Relaxed structures from a DFT study of Te on W's site at the coherent twin boundary on (112) in W (Im-3m)

They can include metastable forms and reference structures, such as a clean host or a free molecule. Learned potentials proposed many of the starting structures, and made any amorphous part.

A guest at one site (TeW167), relaxed in r2SCAN with the slip held:
168
Lattice="0 -8.9631 0 8.2331 4.4815 0 0 0 36.4246" pbc="T T T"
W 0.912 -6.722 1.202
W 3.659 -6.722 1.205
W 0.914 -2.241 1.204
W 3.658 -2.241 1.204
W 6.402 -2.241 1.203
W 6.402 2.241 1.205
W 0.002 -4.481 2.499
W 2.747 -4.481 2.496
W 5.492 -4.479 2.496
W 0.002 0 2.499
W 2.747 0 2.496
W 5.492 -0.003 2.496
W 1.832 -6.722 3.785
W 1.837 -2.241 3.795
W 4.579 -2.241 3.797
W 7.325 -2.241 3.793
W 4.581 2.241 3.797
W 7.324 2.241 3.79
W 0.926 -4.477 5.075
W 3.676 -4.481 5.07
W 6.415 -4.481 5.083
W 0.926 -0.004 5.075
W 3.676 0 5.07
W 6.415 0 5.083
W 2.764 -6.722 6.345
W 0.005 -6.722 6.371
W 0 -2.241 6.381
W 2.744 -2.241 6.386
W 5.483 -2.241 6.383
W 5.499 2.241 6.376
W 1.843 -4.456 7.625
W 4.574 -4.488 7.648
W 7.3 -4.501 7.645
W 1.843 -0.026 7.625
W 4.574 0.007 7.648
W 7.3 0.019 7.645
Te 0.873 -6.722 9.022
W 3.695 -6.722 9.022
W 0.89 -2.241 9.022
W 3.651 -2.241 9.022
W 6.313 -2.241 9.022
W 6.384 2.241 9.022
W 1.843 -4.456 10.42
W 4.574 -4.488 10.397
W 7.3 -4.501 10.399
W 1.843 -0.026 10.42
W 4.574 0.007 10.397
W 7.3 0.019 10.399
W 0.005 -6.722 11.674
W 2.764 -6.722 11.699
W 0 -2.241 11.664
W 2.744 -2.241 11.659
W 5.483 -2.241 11.662
W 5.499 2.241 11.669
W 0.926 -4.477 12.969
W 3.676 -4.481 12.975
W 6.415 -4.481 12.962
W 0.926 -0.004 12.969
W 3.676 0 12.975
W 6.415 0 12.962
W 1.837 -2.241 14.25
W 4.579 -2.241 14.247
W 4.581 2.241 14.247
W 1.832 -6.722 14.26
W 7.325 -2.241 14.251
W 7.324 2.241 14.254
W 0.002 -4.481 15.546
W 2.747 -4.481 15.549
W 5.492 -4.479 15.548
W 0.002 0 15.546
W 2.747 0 15.549
W 5.492 -0.003 15.548
W 0.912 -6.722 16.843
W 3.659 -6.722 16.84
W 0.914 -2.241 16.841
W 3.658 -2.241 16.841
W 6.402 -2.241 16.842
W 6.402 2.241 16.84
W 1.827 -4.482 18.135
W 4.571 -4.482 18.135
W 7.316 -4.482 18.135
W 1.827 0 18.135
W 4.571 0 18.135
W 7.316 0 18.135
W 2.741 -6.722 19.43
W 2.741 -2.241 19.429
W 5.485 -2.241 19.429
W 8.229 -2.241 19.429
W 5.485 2.241 19.43
W 8.23 2.241 19.428
W 0.909 -4.481 20.723
W 3.654 -4.481 20.723
W 6.399 -4.482 20.724
W 0.909 0 20.723
W 3.654 0 20.723
W 6.399 0.001 20.724
W 1.823 -6.722 22.018
W 1.822 -2.241 22.018
W 4.567 -2.241 22.018
W 7.311 -2.241 22.019
W 4.567 2.241 22.018
W 7.311 2.241 22.018
W 2.735 -4.482 23.304
W 5.479 -4.482 23.304
W 8.224 -4.481 23.305
W 2.735 0 23.304
W 5.479 0 23.304
W 8.224 0 23.305
W 0.919 -6.722 24.604
W 3.663 -6.722 24.603
W 0.919 -2.241 24.603
W 3.663 -2.241 24.603
W 6.408 -2.241 24.603
W 6.408 2.241 24.603
W 1.829 -4.481 25.866
W 4.574 -4.482 25.865
W 7.318 -4.482 25.866
W 1.829 0 25.866
W 4.574 0 25.865
W 7.318 0 25.866
W 0.025 -6.722 27.235
W 2.77 -6.722 27.235
W 0.025 -2.241 27.235
W 2.769 -2.241 27.235
W 5.514 -2.241 27.235
W 5.513 2.241 27.235
W 1.829 -4.481 28.603
W 4.574 -4.482 28.604
W 7.318 -4.482 28.604
W 1.829 0 28.603
W 4.574 0 28.604
W 7.318 0 28.604
W 0.919 -6.722 29.866
W 3.663 -6.722 29.866
W 0.919 -2.241 29.866
W 3.663 -2.241 29.866
W 6.408 -2.241 29.866
W 6.408 2.241 29.866
W 2.735 -4.482 31.166
W 5.479 -4.482 31.165
W 8.224 -4.481 31.165
W 2.735 0 31.166
W 5.479 0 31.165
W 8.224 0 31.165
W 1.823 -6.722 32.451
W 1.822 -2.241 32.451
W 4.567 -2.241 32.451
W 7.311 -2.241 32.451
W 4.567 2.241 32.451
W 7.311 2.241 32.451
W 0.909 -4.481 33.746
W 3.654 -4.481 33.746
W 6.399 -4.482 33.746
W 0.909 0 33.746
W 3.654 0 33.746
W 6.399 0.001 33.746
W 2.741 -6.722 35.04
W 2.741 -2.241 35.04
W 5.485 -2.241 35.041
W 8.229 -2.241 35.04
W 5.485 2.241 35.04
W 8.23 2.241 35.041
W 1.827 -4.482 36.334
W 4.571 -4.482 36.334
W 7.316 -4.482 36.334
W 1.827 0 36.334
W 4.571 0 36.334
W 7.316 0 36.334

A guest at one site (TeW167), relaxed in r2SCAN with the slip held:
168
Lattice="0 -8.9631 0 8.2331 4.4815 0 0 0 36.4246" pbc="T T T"
W 0.915 -6.722 1.205
W 3.66 -6.722 1.202
W 0.915 -2.241 1.205
W 3.66 -2.241 1.202
W 6.407 -2.243 1.205
W 6.407 2.243 1.205
W 0.004 -4.482 2.494
W 2.748 -4.482 2.497
W 5.492 -4.482 2.5
W 0.007 0 2.497
W 2.749 0 2.486
W 5.491 0 2.504
W 1.838 -6.717 3.793
W 1.838 -2.246 3.793
W 4.587 -2.24 3.785
W 7.322 -2.238 3.793
W 4.587 2.24 3.785
W 7.322 2.238 3.793
W 0.92 -4.482 5.078
W 3.67 -4.482 5.076
W 6.404 -4.482 5.076
W 0.913 0 5.054
W 3.686 0 5.063
W 6.439 0 5.081
W 2.761 -6.689 6.364
W 2.761 -2.275 6.364
W 5.483 -2.237 6.379
W 8.22 -2.245 6.394
W 5.483 2.237 6.379
W 8.22 2.245 6.394
W 1.838 -4.482 7.644
W 4.595 -4.482 7.645
W 4.638 0 7.637
W 7.325 0 7.647
W 7.25 -4.482 7.651
Te 1.865 0 7.678
W 3.663 -6.689 9.04
W 3.663 -2.274 9.04
W 6.384 -2.235 9.04
W 6.384 2.235 9.04
W 0.878 -6.664 9.056
W 0.878 -2.299 9.056
W 1.819 -4.482 10.399
W 4.571 -4.482 10.387
W 7.32 -4.482 10.409
W 1.831 0 10.419
W 4.582 0 10.395
W 7.323 0 10.405
W 2.746 -6.718 11.67
W 2.746 -2.245 11.67
W 5.489 -2.239 11.669
W 8.225 -2.24 11.67
W 5.489 2.239 11.669
W 8.225 2.24 11.67
W 0.921 -4.482 12.965
W 3.664 -4.482 12.957
W 6.405 -4.482 12.966
W 0.924 0 12.954
W 3.665 0 12.959
W 6.408 0 12.966
W 1.836 -6.721 14.251
W 1.836 -2.242 14.251
W 4.579 -2.24 14.251
W 7.325 -2.243 14.251
W 4.579 2.24 14.251
W 7.325 2.243 14.251
W 0.002 -4.482 15.547
W 2.747 -4.482 15.545
W 5.49 -4.482 15.543
W 0.002 0 15.548
W 2.744 0 15.544
W 5.491 0 15.543
W 0.915 -6.722 16.84
W 3.66 -6.723 16.839
W 0.915 -2.241 16.84
W 3.66 -2.24 16.839
W 6.404 -2.24 16.841
W 6.404 2.24 16.841
W 1.83 -4.482 18.133
W 4.574 -4.482 18.134
W 7.318 -4.482 18.132
W 1.831 0 18.134
W 4.573 0 18.134
W 7.317 0 18.133
W 0 -6.722 19.428
W 2.744 -6.723 19.428
W 0 -2.241 19.428
W 2.744 -2.24 19.428
W 5.488 -2.241 19.427
W 5.488 2.241 19.427
W 0.913 -4.482 20.721
W 3.657 -4.482 20.721
W 6.402 -4.482 20.722
W 0.913 0 20.721
W 3.657 0 20.721
W 6.402 0 20.722
W 1.825 -6.722 22.017
W 1.825 -2.241 22.017
W 4.569 -2.241 22.017
W 7.314 -2.241 22.017
W 4.569 2.241 22.017
W 7.314 2.241 22.017
W 2.736 -4.482 23.303
W 5.481 -4.482 23.302
W 8.226 -4.482 23.303
W 2.736 0 23.302
W 5.481 0 23.303
W 8.225 0 23.303
W 0.919 -6.722 24.602
W 3.663 -6.722 24.602
W 0.919 -2.241 24.602
W 3.663 -2.241 24.602
W 6.407 -2.241 24.602
W 6.407 2.241 24.602
W 1.828 -4.482 25.864
W 4.572 -4.482 25.866
W 7.316 -4.482 25.864
W 1.828 0 25.865
W 4.572 0 25.865
W 7.317 0 25.865
W 0.017 -6.723 27.233
W 2.761 -6.722 27.233
W 0.017 -2.24 27.233
W 2.761 -2.241 27.233
W 5.508 -2.24 27.235
W 5.508 2.24 27.235
W 1.824 -4.482 28.602
W 4.569 -4.482 28.602
W 7.313 -4.482 28.602
W 1.823 0 28.603
W 4.57 0 28.602
W 7.313 0 28.604
W 0.915 -6.722 29.865
W 3.659 -6.722 29.865
W 0.915 -2.241 29.865
W 3.659 -2.241 29.865
W 6.403 -2.241 29.865
W 6.403 2.241 29.865
W 2.733 -4.482 31.165
W 5.476 -4.482 31.164
W 8.221 -4.482 31.165
W 2.733 0 31.164
W 5.476 0 31.165
W 8.221 0 31.164
W 1.821 -6.722 32.45
W 1.821 -2.241 32.45
W 7.31 -2.24 32.45
W 7.31 2.24 32.45
W 4.566 -2.241 32.451
W 4.566 2.241 32.451
W 0.909 -4.482 33.746
W 3.653 -4.482 33.745
W 6.399 -4.482 33.746
W 0.909 0 33.744
W 3.652 0 33.746
W 6.398 0 33.745
W 2.741 -6.723 35.04
W 2.741 -2.24 35.04
W 5.485 -2.24 35.039
W 8.23 -2.24 35.039
W 5.485 2.24 35.039
W 8.23 2.24 35.039
W 1.829 -4.482 36.333
W 4.573 -4.482 36.335
W 7.316 -4.482 36.333
W 1.827 0 36.336
W 4.574 0 36.334
W 7.316 0 36.335

A guest at one site (TeW167), relaxed in r2SCAN with the slip held:
168
Lattice="0 -8.9631 0 8.2331 4.4815 0 0 0 36.4246" pbc="T T T"
W 0.917 -6.722 1.191
W 3.654 -6.722 1.209
W 0.914 -2.241 1.204
W 3.657 -2.241 1.208
W 6.404 -2.241 1.207
W 6.402 2.241 1.201
W 0.006 -4.474 2.493
W 2.754 -4.484 2.488
W 5.486 -4.488 2.492
W 0.006 -0.007 2.493
W 2.754 0.003 2.488
W 5.486 0.007 2.492
W 7.307 -2.241 3.739
W 1.847 -6.722 3.785
W 1.842 -2.241 3.796
W 4.573 -2.241 3.794
W 4.597 2.241 3.798
W 7.317 2.241 3.789
W 3.67 -4.483 5.081
W 6.405 -4.492 5.079
W 0.945 -4.437 5.058
W 0.945 -0.045 5.058
W 3.67 0.001 5.081
W 6.405 0.01 5.079
Te 0.007 -6.722 6.405
W 2.8 -6.722 6.384
W 0.005 -2.241 6.388
W 2.757 -2.241 6.392
W 5.45 -2.241 6.387
W 5.486 2.241 6.391
W 1.862 -4.468 7.657
W 4.595 -4.476 7.664
W 7.316 -4.523 7.676
W 1.862 -0.014 7.657
W 4.595 -0.005 7.664
W 7.316 0.041 7.676
W 3.65 -6.722 9.039
W 0.909 -2.241 9.044
W 3.621 -2.241 9.036
W 6.394 2.241 9.022
W 0.924 -6.722 9.064
W 6.343 -2.241 9.078
W 1.828 -4.481 10.403
W 4.566 -4.492 10.403
W 7.317 -4.478 10.401
W 1.828 -0.001 10.403
W 4.566 0.011 10.403
W 7.317 -0.003 10.401
W 5.488 -2.241 11.649
W 2.737 -6.722 11.669
W 2.739 -2.241 11.667
W 8.23 -2.241 11.671
W 5.487 2.241 11.668
W 8.223 2.241 11.66
W 0.921 -4.482 12.965
W 3.667 -4.479 12.965
W 6.41 -4.48 12.964
W 0.921 0 12.965
W 3.667 -0.002 12.965
W 6.41 -0.002 12.964
W 7.321 -2.241 14.249
W 1.834 -6.722 14.251
W 1.833 -2.241 14.251
W 4.577 -2.241 14.254
W 4.577 2.241 14.251
W 7.323 2.241 14.25
W 0.002 -4.481 15.547
W 2.747 -4.483 15.546
W 5.491 -4.482 15.546
W 0.002 0 15.547
W 2.747 0.001 15.546
W 5.491 0 15.546
W 0.915 -6.722 16.84
W 3.66 -6.722 16.84
W 0.916 -2.241 16.84
W 3.66 -2.241 16.837
W 6.405 -2.241 16.84
W 6.404 2.241 16.84
W 1.83 -4.481 18.133
W 4.575 -4.481 18.133
W 7.319 -4.482 18.133
W 1.83 0 18.133
W 4.575 0 18.133
W 7.319 0 18.133
W 0 -6.722 19.427
W 2.744 -6.722 19.427
W 0 -2.241 19.427
W 2.744 -2.241 19.428
W 5.488 -2.241 19.427
W 5.489 2.241 19.427
W 0.913 -4.482 20.721
W 3.658 -4.482 20.721
W 6.402 -4.482 20.721
W 0.913 0 20.721
W 3.658 0 20.721
W 6.402 0 20.721
W 1.826 -6.722 22.016
W 1.826 -2.241 22.015
W 4.571 -2.241 22.017
W 7.315 -2.241 22.017
W 4.57 2.241 22.016
W 7.315 2.241 22.016
W 2.738 -4.482 23.301
W 5.482 -4.482 23.302
W 8.227 -4.482 23.302
W 2.738 0 23.301
W 5.482 0 23.302
W 8.227 0 23.302
W 0.92 -6.722 24.601
W 3.665 -6.722 24.6
W 0.92 -2.241 24.601
W 3.665 -2.241 24.601
W 6.409 -2.241 24.601
W 6.409 2.241 24.602
W 1.83 -4.481 25.864
W 4.574 -4.482 25.864
W 7.318 -4.481 25.864
W 1.83 0 25.864
W 4.574 0 25.864
W 7.318 0 25.864
W 0.018 -6.722 27.232
W 2.763 -6.722 27.232
W 0.02 -2.241 27.232
W 2.763 -2.241 27.231
W 5.508 -2.241 27.233
W 5.508 2.241 27.233
W 1.823 -4.482 28.6
W 4.568 -4.482 28.602
W 7.312 -4.482 28.602
W 1.823 0.001 28.6
W 4.568 0 28.602
W 7.312 0 28.602
W 0.915 -6.722 29.864
W 3.658 -6.722 29.864
W 0.914 -2.241 29.864
W 3.657 -2.241 29.864
W 6.403 -2.241 29.865
W 6.403 2.241 29.864
W 2.731 -4.481 31.163
W 5.475 -4.482 31.162
W 8.22 -4.482 31.162
W 2.731 0 31.163
W 5.475 0 31.162
W 8.22 0 31.162
W 1.818 -6.722 32.449
W 1.818 -2.241 32.449
W 4.564 -2.241 32.45
W 7.307 -2.241 32.447
W 4.564 2.241 32.449
W 7.307 2.241 32.45
W 0.907 -4.482 33.744
W 3.651 -4.482 33.743
W 6.397 -4.482 33.743
W 0.907 0.001 33.744
W 3.651 0.001 33.743
W 6.397 0 33.743
W 2.741 -6.722 35.039
W 2.739 -2.241 35.038
W 5.482 -2.241 35.036
W 8.225 -2.241 35.041
W 5.481 2.241 35.04
W 8.229 2.241 35.039
W 1.828 -4.482 36.331
W 4.574 -4.48 36.333
W 7.315 -4.482 36.333
W 1.828 0.001 36.331
W 4.574 -0.002 36.333
W 7.315 0 36.333

A guest at one site (TeW167), relaxed in r2SCAN with the slip held:
168
Lattice="0 -8.9631 0 8.2331 4.4815 0 0 0 36.4246" pbc="T T T"
Te 0.917 -6.722 1.211
W 3.71 -6.722 1.212
W 0.916 -2.241 1.212
W 3.672 -2.241 1.213
W 6.357 -2.241 1.21
W 6.393 2.241 1.208
W 2.764 -4.47 2.519
W 5.497 -4.479 2.515
W 2.764 -0.011 2.519
W 5.497 -0.003 2.515
W 8.219 0.044 2.53
W 8.219 4.438 2.53
W 1.844 -2.241 3.814
W 4.563 -2.241 3.808
W 7.313 -2.241 3.828
W 4.588 2.241 3.811
W 7.323 2.241 3.807
W 1.851 -6.722 3.854
W 0.922 -4.476 5.099
W 3.673 -4.476 5.103
W 6.407 -4.481 5.105
W 0.922 -0.005 5.099
W 3.673 -0.006 5.103
W 6.407 -0.001 5.105
W 2.741 -6.722 6.393
W 2.744 -2.241 6.399
W 5.492 -2.241 6.39
W 8.227 -2.241 6.409
W 5.489 2.241 6.392
W 8.231 2.241 6.394
W 1.834 -4.481 7.659
W 4.577 -4.484 7.659
W 7.322 -4.482 7.663
W 1.834 0 7.659
W 4.577 0.002 7.659
W 7.322 0.001 7.663
W 0.902 -6.722 9.027
W 3.648 -6.722 9.03
W 0.901 -2.241 9.03
W 3.647 -2.241 9.027
W 6.39 -2.241 9.028
W 6.39 2.241 9.03
W 1.834 -4.48 10.398
W 4.579 -4.481 10.399
W 7.324 -4.481 10.399
W 1.834 -0.001 10.398
W 4.579 0 10.399
W 7.324 -0.001 10.399
W -0.001 -6.722 11.662
W 2.743 -6.722 11.661
W -0.001 -2.241 11.662
W 2.744 -2.241 11.662
W 5.488 -2.241 11.661
W 5.488 2.241 11.661
W 0.926 -4.481 12.96
W 3.67 -4.481 12.96
W 6.414 -4.481 12.961
W 0.926 0 12.96
W 3.67 0 12.96
W 6.414 0 12.961
W 1.837 -6.722 14.246
W 1.837 -2.241 14.246
W 4.581 -2.241 14.246
W 7.325 -2.241 14.246
W 4.581 2.241 14.246
W 7.325 2.241 14.246
W 0.004 -4.482 15.541
W 2.748 -4.481 15.541
W 5.493 -4.481 15.541
W 0.004 0 15.541
W 2.748 0 15.541
W 5.493 0 15.541
W 0.917 -6.722 16.835
W 3.661 -6.722 16.835
W 0.916 -2.241 16.835
W 3.661 -2.241 16.836
W 6.405 -2.241 16.835
W 6.405 2.241 16.835
W 1.83 -4.482 18.129
W 4.574 -4.482 18.129
W 7.319 -4.481 18.129
W 1.83 0 18.129
W 4.574 0 18.129
W 7.319 0 18.129
W 2.743 -6.722 19.423
W -0.001 -2.241 19.423
W 2.744 -2.241 19.423
W 5.488 -2.241 19.423
W 8.232 -2.241 19.423
W 5.488 2.241 19.423
W 0.911 -4.481 20.717
W 3.656 -4.481 20.717
W 6.4 -4.482 20.717
W 0.911 0 20.717
W 3.656 0 20.717
W 6.4 0 20.717
W 1.823 -6.722 22.012
W 1.823 -2.241 22.012
W 4.567 -2.241 22.012
W 7.312 -2.241 22.012
W 4.567 2.241 22.012
W 7.311 2.241 22.012
W 2.733 -4.482 23.298
W 5.478 -4.481 23.297
W 8.222 -4.481 23.298
W 2.733 0 23.298
W 5.478 0 23.297
W 8.222 0 23.298
W 0.915 -6.722 24.597
W 3.66 -6.722 24.596
W 0.915 -2.241 24.597
W 3.66 -2.241 24.596
W 6.404 -2.241 24.597
W 6.404 2.241 24.597
W 1.823 -4.481 25.86
W 4.567 -4.481 25.859
W 7.311 -4.482 25.86
W 1.823 0 25.86
W 4.567 0 25.859
W 7.311 0.001 25.86
W 0.014 -6.722 27.229
W 2.756 -6.722 27.228
W 0.012 -2.241 27.231
W 2.757 -2.241 27.23
W 5.503 -2.241 27.229
W 5.501 2.241 27.229
W 1.824 -4.482 28.599
W 4.569 -4.482 28.595
W 7.314 -4.482 28.598
W 1.824 0 28.599
W 4.569 0.001 28.595
W 7.314 0.001 28.598
W 0.913 -6.722 29.863
W 3.661 -6.722 29.862
W 0.917 -2.241 29.863
W 3.661 -2.241 29.861
W 6.402 -2.241 29.859
W 6.403 2.241 29.864
W 2.736 -4.482 31.159
W 5.481 -4.48 31.161
W 8.223 -4.481 31.162
W 2.736 0 31.159
W 5.481 -0.001 31.161
W 8.223 0 31.162
W 1.827 -6.722 32.437
W 7.312 2.241 32.446
W 1.824 -2.241 32.45
W 4.565 -2.241 32.452
W 7.313 -2.241 32.451
W 4.564 2.241 32.454
W 0.915 -4.476 33.742
W 3.662 -4.483 33.736
W 6.396 -4.488 33.738
W 0.915 -0.005 33.742
W 3.662 0.002 33.736
W 6.396 0.006 33.738
W 2.756 -6.722 35.025
W 2.745 -2.241 35.044
W 5.479 -2.241 35.038
W 8.216 -2.241 34.996
W 5.505 2.241 35.042
W 8.224 2.241 35.035
W 4.571 -4.483 36.332
W 7.304 -4.492 36.33
W 1.847 -4.438 36.316
W 1.847 -0.044 36.316
W 4.571 0.002 36.332
W 7.304 0.01 36.33

A guest at one site (TeW167), relaxed in r2SCAN with the slip held:
168
Lattice="0 -8.9631 0 8.2331 4.4815 0 0 0 36.4246" pbc="T T T"
W 0.898 -6.678 1.236
W 3.676 -6.711 1.223
W 0.898 -2.285 1.236
W 3.676 -2.252 1.223
W 6.408 -2.243 1.219
W 6.408 2.243 1.219
W 0.001 -4.482 2.51
W 2.756 -4.482 2.518
W 5.476 -4.482 2.512
W 8.223 -4.482 2.529
W 5.5 0 2.514
W 2.762 0 2.557
W 1.832 -6.718 3.812
W 1.832 -2.245 3.812
W 4.584 -2.246 3.816
W 7.318 -2.241 3.818
W 4.584 2.246 3.816
W 7.318 2.241 3.818
W 0.923 -4.482 5.094
W 3.667 -4.482 5.099
W 6.417 -4.482 5.091
W 0.921 0 5.107
W 3.671 0 5.093
W 6.415 0 5.092
W 2.742 -6.722 6.395
W 2.742 -2.241 6.395
W 5.485 -2.241 6.396
W 8.23 -2.241 6.399
W 5.485 2.241 6.396
W 8.23 2.241 6.399
W 1.832 -4.482 7.659
W 4.579 -4.482 7.659
W 7.322 -4.482 7.659
W 1.84 0 7.655
W 4.578 0 7.663
W 7.321 0 7.661
W 0.903 -6.723 9.028
W 3.647 -6.721 9.03
W 0.903 -2.24 9.028
W 3.647 -2.242 9.03
W 6.392 -2.241 9.03
W 6.392 2.241 9.03
W 1.838 -4.482 10.399
W 4.581 -4.482 10.398
W 7.325 -4.482 10.399
W 1.837 0 10.398
W 4.581 0 10.398
W 7.327 0 10.398
W 0 -6.722 11.661
W 2.745 -6.723 11.661
W 0 -2.241 11.661
W 2.745 -2.241 11.661
W 5.49 -2.241 11.661
W 5.49 2.241 11.661
W 0.927 -4.482 12.96
W 3.671 -4.482 12.96
W 6.416 -4.482 12.96
W 0.927 0 12.96
W 3.671 0 12.96
W 6.416 0 12.96
W 1.837 -6.722 14.246
W 1.837 -2.241 14.246
W 4.582 -2.241 14.246
W 7.326 -2.241 14.246
W 4.582 2.241 14.246
W 7.326 2.241 14.246
W 0.005 -4.482 15.541
W 2.749 -4.482 15.541
W 5.493 -4.482 15.541
W 0.004 0 15.541
W 2.749 0 15.541
W 5.493 0 15.541
W 0.917 -6.722 16.835
W 3.661 -6.722 16.835
W 0.917 -2.241 16.835
W 3.661 -2.241 16.835
W 6.405 -2.241 16.835
W 6.405 2.241 16.835
W 1.83 -4.482 18.128
W 4.574 -4.482 18.128
W 7.318 -4.482 18.128
W 1.83 0 18.128
W 4.574 0 18.129
W 7.318 0 18.129
W 2.743 -6.722 19.422
W 2.743 -2.241 19.422
W 5.487 -2.241 19.422
W 8.231 -2.241 19.422
W 5.487 2.241 19.422
W 8.231 2.241 19.422
W 0.91 -4.482 20.716
W 3.655 -4.482 20.716
W 6.399 -4.482 20.716
W 0.91 0 20.716
W 3.655 0 20.716
W 6.399 0 20.716
W 1.822 -6.722 22.011
W 1.822 -2.241 22.011
W 4.566 -2.241 22.011
W 7.31 -2.241 22.011
W 4.566 2.241 22.011
W 7.31 2.241 22.011
W 2.732 -4.482 23.297
W 5.476 -4.482 23.297
W 8.221 -4.482 23.297
W 2.732 0 23.297
W 5.477 0 23.297
W 8.221 0 23.297
W 0.914 -6.723 24.596
W 3.659 -6.722 24.596
W 0.914 -2.241 24.596
W 3.659 -2.241 24.596
W 6.403 -2.241 24.596
W 6.403 2.241 24.596
W 1.821 -4.482 25.858
W 4.565 -4.482 25.859
W 7.311 -4.482 25.859
W 1.823 0 25.859
W 4.567 0 25.858
W 7.311 0 25.859
W 0.013 -6.721 27.227
W 2.756 -6.723 27.229
W 0.013 -2.242 27.227
W 2.756 -2.24 27.229
W 5.501 -2.24 27.227
W 5.501 2.24 27.227
W 1.827 -4.482 28.598
W 4.571 -4.482 28.596
W 7.314 -4.482 28.594
W 1.819 0 28.602
W 4.57 0 28.598
W 7.313 0 28.598
W 0.917 -6.722 29.862
W 3.662 -6.723 29.858
W 0.917 -2.241 29.862
W 3.662 -2.24 29.858
W 6.408 -2.241 29.861
W 6.408 2.241 29.861
W 2.736 -4.482 31.163
W 5.477 -4.482 31.165
W 8.222 -4.482 31.164
W 2.738 0 31.15
W 5.475 0 31.166
W 8.225 0 31.158
W 1.827 -6.718 32.445
W 1.827 -2.245 32.445
W 4.574 -2.24 32.439
W 7.308 -2.236 32.441
W 4.574 2.24 32.439
W 7.308 2.236 32.441
W 0.903 -4.482 33.739
W 3.658 -4.482 33.747
W 6.392 -4.482 33.743
W 0.897 0 33.7
W 3.669 0 33.728
W 6.417 0 33.745
W 2.761 -6.678 35.021
W 2.761 -2.285 35.021
W 5.484 -2.239 35.038
W 8.217 -2.229 35.034
W 5.484 2.239 35.038
W 8.217 2.229 35.034
W 1.83 -4.482 36.341
W 4.586 -4.482 36.343
W 7.27 -4.482 36.341
Te 1.83 0 36.341
W 4.622 0 36.341
W 7.307 0 36.338
